Relaxed structures: W3InO9

In W3InO9, every W atom was replaced by Nb or Mo. Each began in the structure of W3InO9, and the atoms and the lattice relaxed within its symmetry.

W3InO9 (P6mm), unstable to distortion according to a learned potential, relaxed in PBEsol (VASP):
{"group": "P6mm", "cell": {"a": 7.433, "c": 3.809}, "sites": [["In", "1a", 0, 0, 0.9226], ["O", "3c", 0, 0.5, 0.2917], ["O", "6e", 0.2112, 0.4223, 0.7931], ["W", "3c", 0, 0.5, 0.7899]]}

Nb3InO9 (P6mm), unstable to distortion according to a learned potential, relaxed in PBEsol (VASP):
{"group": "P6mm", "cell": {"a": 7.448, "c": 3.942}, "sites": [["In", "1a", 0, 0, 0.8308], ["Nb", "3c", 0, 0.5, 0.7687], ["O", "3c", 0, 0.5, 0.3011], ["O", "6e", 0.2018, 0.4035, 0.8143]]}

Mo3InO9 (P6mm), spin-polarized, unstable to distortion according to a learned potential, relaxed in PBEsol (VASP):
{"group": "P6mm", "cell": {"a": 7.296, "c": 3.963}, "sites": [["In", "1a", 0, 0, 0.9345], ["Mo", "3c", 0, 0.5, 0.7375], ["O", "3c", 0, 0.5, 0.3015], ["O", "6e", 0.2086, 0.4172, 0.8124]]}

Nb3InO9 (P6mm), held on the lattice of W3InO9, relaxed in r2SCAN (VASP):
{"group": "P6mm", "cell": {"a": 7.426, "c": 3.814}, "sites": [["In", "1a", 0, 0, 0.8171], ["Nb", "3c", 0, 0.5, 0.7833], ["O", "3c", 0, 0.5, 0.3], ["O", "6e", 0.1971, 0.3942, 0.8099]]}

Nb3InO9 (P6mm), held on the lattice of W3InO9, relaxed in PBEsol (VASP):
{"group": "P6mm", "cell": {"a": 7.433, "c": 3.809}, "sites": [["In", "1a", 0, 0, 0.8086], ["Nb", "3c", 0, 0.5, 0.7951], ["O", "3c", 0, 0.5, 0.3006], ["O", "6e", 0.2002, 0.4003, 0.805]]}
